Relaxed structures from a DFT study of SiOC(CH3)(CHC(CH3)(O)) adsorbed on Mo(111)

They can include metastable forms and reference structures, such as a clean host or a free molecule. Learned potentials proposed many of the starting structures, and made any amorphous part.

A slab (C5H7Mo84O2Si), relaxed in rev-vdW-DF2 with the first 42 atoms held:
99
Lattice="11.7814 0 0 -5.8907 10.203 0 0 0 27.5" pbc="T T F"
Mo 9.257 0.486 6
Mo 1.683 1.943 6
Mo 5.891 3.401 6
Mo -1.683 4.859 6
Mo 2.525 6.316 6
Mo 6.732 7.774 6
Mo -0.841 9.231 6
Mo 6.732 0.972 6.909
Mo -0.841 2.429 6.909
Mo 3.366 3.887 6.909
Mo 7.574 5.344 6.909
Mo 0 6.802 6.909
Mo 4.208 8.26 6.909
Mo -3.366 9.717 6.909
Mo 0 0 7.818
Mo 4.208 1.458 7.818
Mo 8.415 2.915 7.818
Mo 0.842 4.373 7.818
Mo 5.049 5.83 7.818
Mo -2.525 7.288 7.818
Mo 1.683 8.745 7.818
Mo 9.257 0.486 8.727
Mo 1.683 1.943 8.727
Mo 5.891 3.401 8.727
Mo -1.683 4.859 8.727
Mo 2.525 6.316 8.727
Mo 6.732 7.774 8.727
Mo -0.841 9.231 8.727
Mo 6.732 0.972 9.636
Mo -0.841 2.429 9.636
Mo 3.366 3.887 9.636
Mo 7.574 5.344 9.636
Mo 0 6.802 9.636
Mo 4.208 8.26 9.636
Mo -3.366 9.717 9.636
Mo 0 0 10.545
Mo 4.208 1.458 10.545
Mo 8.415 2.915 10.545
Mo 0.842 4.373 10.545
Mo 5.049 5.83 10.545
Mo -2.525 7.288 10.545
Mo 1.683 8.745 10.545
Mo 9.254 0.486 11.45
Mo 1.684 1.941 11.475
Mo 5.893 3.397 11.462
Mo -1.683 4.862 11.469
Mo 2.512 6.31 11.463
Mo 6.734 7.785 11.467
Mo -0.846 9.236 11.467
Mo 6.724 0.967 12.383
Mo -0.839 2.428 12.391
Mo 3.362 3.885 12.394
Mo 7.568 5.348 12.386
Mo 0.005 6.801 12.394
Mo 4.208 8.252 12.361
Mo -3.369 9.72 12.399
Mo 5.034 5.851 13.219
Mo 4.22 1.46 13.308
Mo 8.407 2.93 13.277
Mo 0.826 4.351 13.31
Mo -2.518 7.289 13.291
Mo 1.692 8.739 13.276
Mo 5.861 10.179 13.316
Mo 9.235 0.474 14.12
Mo 2.537 6.316 14.242
Mo 6.716 7.748 14.234
Mo 1.674 1.924 14.28
Mo 5.871 3.45 14.262
Mo -1.684 4.867 14.275
Mo -0.823 9.238 14.27
Mo 3.378 3.91 15.02
Mo 7.531 5.405 15.012
Mo 0.018 6.802 15.022
Mo -3.36 9.705 15.018
Mo 6.742 0.976 15.074
Mo -0.859 2.407 15.089
Mo 4.186 8.201 15.169
Mo 8.365 2.996 15.744
Mo -2.5 7.3 15.736
Mo 0.018 0.03 15.802
Mo 4.206 1.47 15.756
Mo 0.836 4.368 15.758
Mo 5.05 5.819 15.913
Mo 1.657 8.767 15.883
Si 9.182 0.8 16.612
C 4.585 7.613 17.507
C 3.155 7.907 17.641
H 2.56 6.992 17.746
O 4.867 6.262 17.772
H 6.641 8.171 17.82
C 2.496 9.114 18.003
H 5.487 9.573 17.977
O 9.164 0.074 18.158
C 5.642 8.485 18.151
H 0.631 8.215 18.664
H 0.659 10.006 18.707
C 1.258 9.098 18.867
H 5.592 8.385 19.251
H 1.553 9.067 19.932

A slab (C5H7Mo84O2Si), relaxed in rev-vdW-DF2 with the first 42 atoms held:
99
Lattice="11.7814 0 0 -5.8907 10.203 0 0 0 27.5" pbc="T T F"
Mo 9.257 0.486 6
Mo 1.683 1.943 6
Mo 5.891 3.401 6
Mo -1.683 4.859 6
Mo 2.525 6.316 6
Mo 6.732 7.774 6
Mo -0.841 9.231 6
Mo 6.732 0.972 6.909
Mo -0.841 2.429 6.909
Mo 3.366 3.887 6.909
Mo 7.574 5.344 6.909
Mo 0 6.802 6.909
Mo 4.208 8.26 6.909
Mo -3.366 9.717 6.909
Mo 0 0 7.818
Mo 4.208 1.458 7.818
Mo 8.415 2.915 7.818
Mo 0.842 4.373 7.818
Mo 5.049 5.83 7.818
Mo -2.525 7.288 7.818
Mo 1.683 8.745 7.818
Mo 9.257 0.486 8.727
Mo 1.683 1.943 8.727
Mo 5.891 3.401 8.727
Mo -1.683 4.859 8.727
Mo 2.525 6.316 8.727
Mo 6.732 7.774 8.727
Mo -0.841 9.231 8.727
Mo 6.732 0.972 9.636
Mo -0.841 2.429 9.636
Mo 3.366 3.887 9.636
Mo 7.574 5.344 9.636
Mo 0 6.802 9.636
Mo 4.208 8.26 9.636
Mo -3.366 9.717 9.636
Mo 0 0 10.545
Mo 4.208 1.458 10.545
Mo 8.415 2.915 10.545
Mo 0.842 4.373 10.545
Mo 5.049 5.83 10.545
Mo -2.525 7.288 10.545
Mo 1.683 8.745 10.545
Mo 5.887 3.4 11.441
Mo 9.26 0.488 11.471
Mo 1.676 1.943 11.469
Mo -1.681 4.862 11.471
Mo 2.523 6.32 11.472
Mo 6.736 7.774 11.472
Mo -0.842 9.227 11.465
Mo 6.735 0.959 12.383
Mo -0.837 2.426 12.4
Mo 3.352 3.884 12.387
Mo 7.583 5.348 12.393
Mo -0.009 6.798 12.398
Mo 4.204 8.259 12.399
Mo -3.378 9.719 12.362
Mo 4.177 1.428 13.26
Mo 8.413 2.917 13.286
Mo 0.853 4.377 13.308
Mo 5.05 5.827 13.29
Mo -2.544 7.302 13.315
Mo 1.673 8.754 13.303
Mo -5.872 10.197 13.311
Mo 5.862 3.365 14.093
Mo -0.861 9.261 14.214
Mo 9.274 0.496 14.278
Mo 1.713 1.936 14.259
Mo -1.677 4.852 14.274
Mo 2.537 6.322 14.275
Mo 6.73 7.769 14.256
Mo 6.725 0.977 15.042
Mo -0.809 2.429 15.028
Mo -0.036 6.814 15.021
Mo 4.197 8.277 15.03
Mo 3.383 3.888 15.064
Mo 7.596 5.346 15.065
Mo -3.371 9.708 15.098
Mo 11.704 0.005 15.766
Mo 8.375 2.915 15.767
Mo 0.813 4.4 15.755
Mo 5.047 5.79 15.772
Mo -2.503 7.309 15.828
Mo 1.682 8.752 15.753
Mo 4.179 1.463 15.945
Si 5.935 3.464 16.635
O -2.976 9.006 17.077
C -2.091 10.011 17.534
H -0.353 8.742 17.636
O 5.146 2.244 17.837
C 3.128 1.006 17.974
H 2.036 1.003 18.078
C 3.763 2.259 18.058
H 3.526 4.392 18.264
C -0.9 9.462 18.276
H 5.673 0.06 18.587
H 2.057 3.428 18.622
C 3.155 3.458 18.71
H -1.242 8.914 19.175
H 3.412 3.466 19.785

A slab (C5H7Mo84O2Si), relaxed in rev-vdW-DF2 with the first 42 atoms held:
99
Lattice="11.7814 0 0 -5.8907 10.203 0 0 0 27.5" pbc="T T F"
Mo 9.257 0.486 6
Mo 1.683 1.943 6
Mo 5.891 3.401 6
Mo -1.683 4.859 6
Mo 2.525 6.316 6
Mo 6.732 7.774 6
Mo -0.841 9.231 6
Mo 6.732 0.972 6.909
Mo -0.841 2.429 6.909
Mo 3.366 3.887 6.909
Mo 7.574 5.344 6.909
Mo 0 6.802 6.909
Mo 4.208 8.26 6.909
Mo -3.366 9.717 6.909
Mo 0 0 7.818
Mo 4.208 1.458 7.818
Mo 8.415 2.915 7.818
Mo 0.842 4.373 7.818
Mo 5.049 5.83 7.818
Mo -2.525 7.288 7.818
Mo 1.683 8.745 7.818
Mo 9.257 0.486 8.727
Mo 1.683 1.943 8.727
Mo 5.891 3.401 8.727
Mo -1.683 4.859 8.727
Mo 2.525 6.316 8.727
Mo 6.732 7.774 8.727
Mo -0.841 9.231 8.727
Mo 6.732 0.972 9.636
Mo -0.841 2.429 9.636
Mo 3.366 3.887 9.636
Mo 7.574 5.344 9.636
Mo 0 6.802 9.636
Mo 4.208 8.26 9.636
Mo -3.366 9.717 9.636
Mo 0 0 10.545
Mo 4.208 1.458 10.545
Mo 8.415 2.915 10.545
Mo 0.842 4.373 10.545
Mo 5.049 5.83 10.545
Mo -2.525 7.288 10.545
Mo 1.683 8.745 10.545
Mo 5.889 3.398 11.44
Mo 9.259 0.488 11.471
Mo 1.677 1.944 11.471
Mo -1.679 4.858 11.473
Mo 2.521 6.319 11.472
Mo 6.733 7.778 11.469
Mo -0.845 9.227 11.47
Mo 6.733 0.955 12.373
Mo -0.835 2.426 12.405
Mo 3.352 3.882 12.393
Mo 7.583 5.346 12.388
Mo -0.009 6.793 12.399
Mo 4.203 8.263 12.393
Mo -3.37 9.719 12.369
Mo 0.028 0.002 13.317
Mo 4.18 1.429 13.275
Mo 8.413 2.911 13.29
Mo 0.857 4.375 13.319
Mo 5.04 5.826 13.283
Mo -2.545 7.295 13.315
Mo 1.673 8.754 13.302
Mo 5.866 3.38 14.077
Mo 6.716 7.773 14.218
Mo -0.863 9.234 14.225
Mo 9.272 0.498 14.275
Mo 1.72 1.935 14.257
Mo -1.675 4.851 14.274
Mo 2.529 6.327 14.276
Mo 6.709 0.986 15.043
Mo -0.818 2.43 15.034
Mo -0.037 6.807 15.038
Mo 4.201 8.287 15.024
Mo 3.39 3.868 15.075
Mo 7.582 5.355 15.051
Mo -3.346 9.708 15.115
Mo 1.687 8.744 15.742
Mo 11.695 0.014 15.774
Mo 8.361 2.924 15.773
Mo 0.839 4.391 15.766
Mo 5.028 5.819 15.769
Mo -2.528 7.281 15.828
Mo 4.276 1.369 15.963
Si 5.894 3.51 16.599
O -3.273 8.903 17.068
C -2.776 10.157 17.476
H 1.152 0.813 17.848
C -1.368 10.147 17.844
O 4.759 2.3 17.916
H -0.861 9.174 17.854
C 5.302 1.067 18.124
C 2.127 0.68 18.361
H 7.342 1.723 18.375
H 2.487 1.683 18.624
H 1.184 10.179 18.692
C 6.639 0.982 18.786
H 1.951 0.101 19.285
H 6.509 1.204 19.86

A slab (C5H7Mo84O2Si), relaxed in rev-vdW-DF2 with the first 42 atoms held:
99
Lattice="11.7814 0 0 -5.8907 10.203 0 0 0 27.5" pbc="T T F"
Mo 9.257 0.486 6
Mo 1.683 1.943 6
Mo 5.891 3.401 6
Mo -1.683 4.859 6
Mo 2.525 6.316 6
Mo 6.732 7.774 6
Mo -0.841 9.231 6
Mo 6.732 0.972 6.909
Mo -0.841 2.429 6.909
Mo 3.366 3.887 6.909
Mo 7.574 5.344 6.909
Mo 0 6.802 6.909
Mo 4.208 8.26 6.909
Mo -3.366 9.717 6.909
Mo 0 0 7.818
Mo 4.208 1.458 7.818
Mo 8.415 2.915 7.818
Mo 0.842 4.373 7.818
Mo 5.049 5.83 7.818
Mo -2.525 7.288 7.818
Mo 1.683 8.745 7.818
Mo 9.257 0.486 8.727
Mo 1.683 1.943 8.727
Mo 5.891 3.401 8.727
Mo -1.683 4.859 8.727
Mo 2.525 6.316 8.727
Mo 6.732 7.774 8.727
Mo -0.841 9.231 8.727
Mo 6.732 0.972 9.636
Mo -0.841 2.429 9.636
Mo 3.366 3.887 9.636
Mo 7.574 5.344 9.636
Mo 0 6.802 9.636
Mo 4.208 8.26 9.636
Mo -3.366 9.717 9.636
Mo 0 0 10.545
Mo 4.208 1.458 10.545
Mo 8.415 2.915 10.545
Mo 0.842 4.373 10.545
Mo 5.049 5.83 10.545
Mo -2.525 7.288 10.545
Mo 1.683 8.745 10.545
Mo -1.683 4.856 11.444
Mo 9.248 0.486 11.465
Mo 1.685 1.947 11.469
Mo 5.892 3.405 11.472
Mo 2.527 6.311 11.472
Mo 6.731 7.768 11.465
Mo -0.843 9.236 11.467
Mo 6.737 0.974 12.399
Mo -0.846 2.412 12.373
Mo 3.361 3.884 12.403
Mo 7.566 5.337 12.396
Mo 0 6.802 12.393
Mo 4.207 8.25 12.393
Mo -3.374 9.72 12.387
Mo 11.767 0.007 13.256
Mo 4.216 1.466 13.302
Mo 8.431 2.912 13.313
Mo 0.826 4.352 13.299
Mo 5.054 5.818 13.315
Mo -2.535 7.3 13.273
Mo 1.669 8.727 13.297
Mo -1.68 4.854 14.111
Mo 9.255 0.474 14.234
Mo 1.665 1.924 14.249
Mo 5.919 3.399 14.285
Mo 2.505 6.284 14.255
Mo 6.73 7.792 14.262
Mo -0.846 9.25 14.262
Mo 6.751 0.967 15.034
Mo 3.332 3.869 15.03
Mo -0.01 6.797 15.048
Mo 4.204 8.254 15.004
Mo -3.407 9.774 15.016
Mo -0.822 2.384 15.12
Mo 7.556 5.339 15.093
Mo 4.227 1.474 15.746
Mo 1.659 8.716 15.746
Mo 8.453 2.897 15.848
Mo 5.013 5.822 15.764
Mo -2.552 7.387 15.753
Mo 0.756 4.288 15.867
Mo 5.859 10.116 15.851
Si -1.86 5.181 16.58
C -0.382 3.1 17.493
O -0.584 4.542 17.627
O 10.939 0.239 17.668
C 10.064 2.43 17.729
C 9.978 1.054 18.005
H 2.574 9.758 18.221
H 1.645 3.32 18.258
H 0.999 1.671 18.364
H 9.386 3.039 18.352
C 0.731 2.729 18.458
C 8.84 0.444 18.762
H 8.013 1.147 18.919
H 0.416 2.941 19.497
H 9.212 0.085 19.736

A slab (C5H7Mo84O2Si), relaxed in rev-vdW-DF2 with the first 42 atoms held:
99
Lattice="11.7814 0 0 -5.8907 10.203 0 0 0 27.5" pbc="T T F"
Mo 9.257 0.486 6
Mo 1.683 1.943 6
Mo 5.891 3.401 6
Mo -1.683 4.859 6
Mo 2.525 6.316 6
Mo 6.732 7.774 6
Mo -0.841 9.231 6
Mo 6.732 0.972 6.909
Mo -0.841 2.429 6.909
Mo 3.366 3.887 6.909
Mo 7.574 5.344 6.909
Mo 0 6.802 6.909
Mo 4.208 8.26 6.909
Mo -3.366 9.717 6.909
Mo 0 0 7.818
Mo 4.208 1.458 7.818
Mo 8.415 2.915 7.818
Mo 0.842 4.373 7.818
Mo 5.049 5.83 7.818
Mo -2.525 7.288 7.818
Mo 1.683 8.745 7.818
Mo 9.257 0.486 8.727
Mo 1.683 1.943 8.727
Mo 5.891 3.401 8.727
Mo -1.683 4.859 8.727
Mo 2.525 6.316 8.727
Mo 6.732 7.774 8.727
Mo -0.841 9.231 8.727
Mo 6.732 0.972 9.636
Mo -0.841 2.429 9.636
Mo 3.366 3.887 9.636
Mo 7.574 5.344 9.636
Mo 0 6.802 9.636
Mo 4.208 8.26 9.636
Mo -3.366 9.717 9.636
Mo 0 0 10.545
Mo 4.208 1.458 10.545
Mo 8.415 2.915 10.545
Mo 0.842 4.373 10.545
Mo 5.049 5.83 10.545
Mo -2.525 7.288 10.545
Mo 1.683 8.745 10.545
Mo 6.729 7.775 11.441
Mo 9.256 0.484 11.465
Mo 1.684 1.948 11.469
Mo 5.884 3.401 11.464
Mo -1.685 4.861 11.47
Mo 2.527 6.318 11.477
Mo -0.839 9.226 11.468
Mo 6.729 0.964 12.387
Mo -0.849 2.432 12.389
Mo 3.368 3.885 12.409
Mo 7.567 5.334 12.358
Mo 0.002 6.809 12.405
Mo 4.2 8.252 12.392
Mo -3.366 9.714 12.391
Mo -0.009 0.014 13.279
Mo 4.184 1.434 13.305
Mo 8.397 2.924 13.29
Mo 0.851 4.381 13.305
Mo 5.063 5.832 13.31
Mo -2.54 7.281 13.3
Mo 1.693 8.742 13.312
Mo 6.708 7.754 14.12
Mo 5.859 3.408 14.199
Mo -1.682 4.861 14.243
Mo 9.255 0.501 14.263
Mo 1.661 1.94 14.26
Mo 2.576 6.316 14.285
Mo -0.839 9.228 14.264
Mo 6.723 0.983 15.015
Mo -0.878 2.485 15.024
Mo 3.373 3.875 15.032
Mo -0.005 6.798 15.03
Mo 7.612 5.305 15.111
Mo 4.197 8.268 15.086
Mo -3.374 9.691 15.089
Mo 0.835 4.383 15.744
Mo -0.06 0.106 15.769
Mo 4.181 1.428 15.76
Mo 8.354 2.881 15.79
Mo -2.595 7.267 15.814
Mo 1.658 8.761 15.765
Mo 5.104 5.824 15.919
Si 6.557 8.133 16.588
C 7.841 6.005 17.334
O 5.247 4.393 17.461
C 7.635 4.497 17.471
O 6.587 6.722 17.618
C 6.38 3.936 17.873
H 8.499 4.043 17.994
H -2.575 7.531 18.207
H -1.971 5.839 18.262
C -2.875 6.463 18.333
H 5.553 2.061 18.533
C 6.321 2.788 18.842
H 7.286 2.272 18.94
H -3.284 6.391 19.358
H 6.028 3.176 19.833
